Relaxed surfaces of C2B5N5 (P-1)

Miller indices refer to the conventional cell with roughly a = 22.5 Å, b = 4.3 Å, c = 8.2 Å, alpha = 105.3°, beta = 116.4°, gamma = 90.0°. A slab's termination, or an adsorbate's site, needn't be the most stable one. Unless it was free, the lattice is the bulk crystal's, which may come from another functional.

A (001) slab (60 B, 24 C and 60 N atoms), relaxed in r2SCAN:
144
Lattice="4.3191 0 0 0.0006 22.4668 0 0 0 23.9275" pbc="T T F"
C 0.298 0.544 6.64
C 1.759 0.543 6.641
C 2.501 1.759 6.617
C 3.914 1.755 6.613
B 0.39 3.038 6.611
N 1.839 2.997 6.608
B 2.573 4.26 6.627
N 4.007 4.288 6.616
N 1.846 5.512 6.649
B 0.406 5.532 6.652
B 2.565 6.767 6.687
N 4.005 6.778 6.687
B 0.405 8.026 6.721
N 1.845 8.02 6.72
B 2.564 9.272 6.749
N 4.005 9.275 6.749
B 2.571 19.293 6.747
N 4.006 19.264 6.749
B 0.388 20.516 6.714
N 1.838 20.555 6.713
C 2.501 21.796 6.674
C 3.914 21.797 6.674
B 0.404 10.525 6.771
N 1.845 10.524 6.77
B 2.564 11.775 6.786
N 4.004 11.776 6.786
B 0.404 13.025 6.796
N 1.845 13.027 6.795
B 2.563 14.279 6.8
N 4.004 14.276 6.799
B 0.404 15.525 6.798
N 1.844 15.532 6.797
B 2.563 16.784 6.789
N 4.004 16.774 6.789
B 0.405 18.02 6.773
N 1.845 18.041 6.772
B 1.842 0.534 10.226
N 0.392 0.575 10.23
C 2.637 1.816 10.204
C 4.049 1.813 10.204
C 0.473 3.028 10.178
C 1.934 3.027 10.177
C 2.637 4.24 10.155
C 4.049 4.242 10.161
N 0.393 5.481 10.152
B 1.843 5.521 10.157
B 3.979 6.744 10.166
N 2.544 6.773 10.163
N 0.386 7.996 10.183
B 1.826 8.017 10.183
N 2.546 9.263 10.203
B 3.986 9.252 10.202
N 0.386 10.505 10.218
B 1.827 10.511 10.218
N 2.546 11.76 10.23
B 3.987 11.757 10.229
N 0.386 13.009 10.236
B 1.827 13.011 10.236
N 2.546 14.261 10.24
B 3.986 14.261 10.239
N 0.386 15.513 10.24
B 1.827 15.511 10.24
N 2.546 16.761 10.24
B 3.986 16.765 10.241
N 0.386 18.017 10.241
B 1.827 18.011 10.242
N 2.546 19.259 10.243
B 3.986 19.271 10.244
N 0.386 20.526 10.246
B 1.826 20.506 10.245
N 2.544 21.75 10.247
B 3.979 21.779 10.238
C 3.853 4.202 13.749
C 0.277 5.416 13.724
C 1.689 5.414 13.723
B 2.484 6.695 13.702
N 3.934 6.655 13.698
B 0.348 7.918 13.69
N 1.783 7.947 13.681
B 2.501 9.19 13.682
N 3.941 9.17 13.681
B 0.34 10.426 13.684
N 1.781 10.437 13.685
B 2.5 11.685 13.686
N 3.941 11.679 13.686
B 0.34 12.932 13.687
N 1.781 12.935 13.687
B 2.5 14.185 13.687
N 3.941 14.184 13.687
B 0.34 15.435 13.688
N 1.781 15.435 13.688
B 2.5 16.686 13.692
N 3.941 16.687 13.691
B 0.34 17.939 13.699
N 1.781 17.936 13.698
B 2.5 19.185 13.71
N 3.94 19.191 13.709
B 0.34 20.444 13.726
N 1.781 20.434 13.725
B 2.501 21.68 13.744
N 3.941 21.7 13.744
B 0.347 0.486 13.762
N 1.782 0.457 13.765
B 2.483 1.709 13.771
N 3.933 1.748 13.775
C 0.277 2.987 13.767
C 1.689 2.99 13.772
C 2.392 4.202 13.75
N 0.323 12.922 17.139
B 1.763 12.912 17.139
N 2.482 14.165 17.131
B 3.923 14.171 17.13
N 0.323 15.42 17.128
B 1.763 15.418 17.128
N 2.482 16.669 17.132
B 3.923 16.671 17.132
N 0.322 17.921 17.142
B 1.763 17.921 17.141
N 0.321 0.452 17.24
B 1.761 0.463 17.241
N 2.489 9.141 17.215
B 3.938 9.18 17.214
N 0.321 10.432 17.179
B 1.756 10.404 17.181
N 2.482 11.656 17.156
B 3.922 11.677 17.155
N 2.482 19.172 17.157
B 3.922 19.171 17.157
N 0.322 20.421 17.179
B 1.763 20.424 17.179
N 2.481 21.676 17.208
B 3.922 21.671 17.207
N 2.48 1.718 17.278
B 3.92 1.698 17.276
N 0.319 2.941 17.311
B 1.753 2.97 17.3
N 2.487 4.233 17.319
B 3.936 4.192 17.317
C 0.412 5.474 17.315
C 1.825 5.471 17.31
C 2.567 6.686 17.286
C 4.028 6.686 17.288
C 0.413 7.899 17.253
C 1.825 7.901 17.254

A (001) slab (60 B, 24 C and 60 N atoms), relaxed in r2SCAN:
144
Lattice="4.3191 0 0 0.0006 22.4668 0 0 0 23.9265" pbc="T T F"
C 2.584 1.593 6.629
C 3.996 1.591 6.632
C 0.42 2.805 6.608
C 1.88 2.805 6.606
C 2.583 4.018 6.595
C 3.996 4.02 6.601
N 0.339 5.259 6.613
B 1.789 5.299 6.618
N 2.49 6.551 6.647
B 1.79 0.312 6.669
N 0.34 0.351 6.669
B 3.926 6.522 6.65
N 0.333 7.774 6.689
B 1.773 7.794 6.69
N 2.493 9.04 6.727
B 3.933 9.029 6.726
N 0.334 20.303 6.742
B 1.774 20.283 6.744
N 2.492 21.527 6.71
B 3.928 21.555 6.708
N 0.333 10.282 6.757
B 1.774 10.288 6.757
N 2.493 11.538 6.78
B 3.934 11.535 6.78
N 0.334 12.787 6.795
B 1.775 12.788 6.796
N 2.494 14.038 6.804
B 3.934 14.038 6.804
N 0.334 15.29 6.805
B 1.775 15.288 6.806
N 2.494 16.539 6.8
B 3.935 16.542 6.8
N 0.334 17.794 6.788
B 1.775 17.788 6.789
N 2.494 19.037 6.77
B 3.935 19.047 6.77
B 0.336 0.391 10.211
N 1.771 0.362 10.212
B 2.473 1.614 10.208
N 3.923 1.653 10.213
C 0.266 2.893 10.205
C 1.678 2.895 10.208
C 2.382 4.107 10.195
C 3.842 4.107 10.195
C 0.266 5.322 10.182
C 1.678 5.319 10.181
B 2.473 6.601 10.177
N 3.923 6.56 10.173
B 0.337 7.823 10.185
N 1.772 7.852 10.175
B 2.49 9.095 10.198
N 3.93 9.075 10.196
B 0.33 10.33 10.217
N 1.77 10.342 10.219
B 2.489 11.59 10.234
N 3.93 11.584 10.235
B 0.33 12.836 10.243
N 1.771 12.84 10.245
B 2.49 14.09 10.247
N 3.93 14.089 10.248
B 0.33 15.34 10.245
N 1.771 15.34 10.246
B 2.49 16.59 10.239
N 3.93 16.592 10.239
B 0.33 17.844 10.231
N 1.771 17.841 10.231
B 2.49 19.09 10.222
N 3.93 19.096 10.222
B 0.33 20.349 10.215
N 1.77 20.339 10.215
B 2.49 21.585 10.212
N 3.93 21.605 10.211
N 0.4 0.503 13.707
B 1.84 0.514 13.709
B 3.999 1.749 13.729
N 2.559 1.769 13.73
B 1.833 3.021 13.741
B 4.016 4.244 13.749
C 0.491 5.525 13.745
C 1.904 5.523 13.744
C 2.647 6.737 13.732
C 4.107 6.737 13.731
C 0.492 7.95 13.718
C 1.904 7.952 13.722
N 2.566 9.191 13.713
B 4.016 9.23 13.718
N 0.399 10.483 13.714
B 1.834 10.453 13.715
N 2.56 11.706 13.716
B 3.999 11.726 13.715
N 0.4 12.973 13.712
B 1.841 12.962 13.711
N 2.559 14.215 13.705
B 4 14.221 13.704
N 0.4 15.47 13.696
B 1.841 15.468 13.696
N 2.559 16.719 13.687
B 4 16.721 13.688
N 0.4 17.971 13.681
B 1.84 17.971 13.682
N 2.559 19.223 13.679
B 4 19.221 13.68
N 0.4 20.471 13.682
B 1.841 20.475 13.683
N 2.559 21.727 13.692
B 4 21.721 13.693
N 0.398 2.992 13.752
N 2.566 4.284 13.753
B 0.395 15.523 17.138
N 1.836 15.517 17.138
B 2.555 16.769 17.126
N 3.996 16.772 17.126
B 0.396 18.023 17.121
N 1.836 18.021 17.122
B 2.555 19.273 17.122
N 3.996 19.273 17.123
B 0.396 20.523 17.131
N 1.837 20.524 17.131
B 2.556 21.776 17.146
N 3.996 21.773 17.146
B 0.396 0.556 17.169
N 1.837 0.562 17.17
B 2.556 1.815 17.2
N 3.996 1.804 17.2
B 0.397 3.05 17.237
N 1.837 3.071 17.238
B 2.562 11.756 17.218
N 3.997 11.784 17.217
B 0.396 13.029 17.183
N 1.836 13.008 17.184
B 2.555 14.264 17.157
N 3.995 14.274 17.156
B 2.563 4.323 17.276
N 3.999 4.294 17.28
B 0.381 5.545 17.308
N 1.831 5.585 17.313
C 2.493 6.824 17.325
C 3.906 6.827 17.331
C 0.29 8.039 17.321
C 1.75 8.039 17.318
C 2.493 9.253 17.294
C 3.905 9.252 17.297
B 0.38 10.532 17.257
N 1.829 10.493 17.258
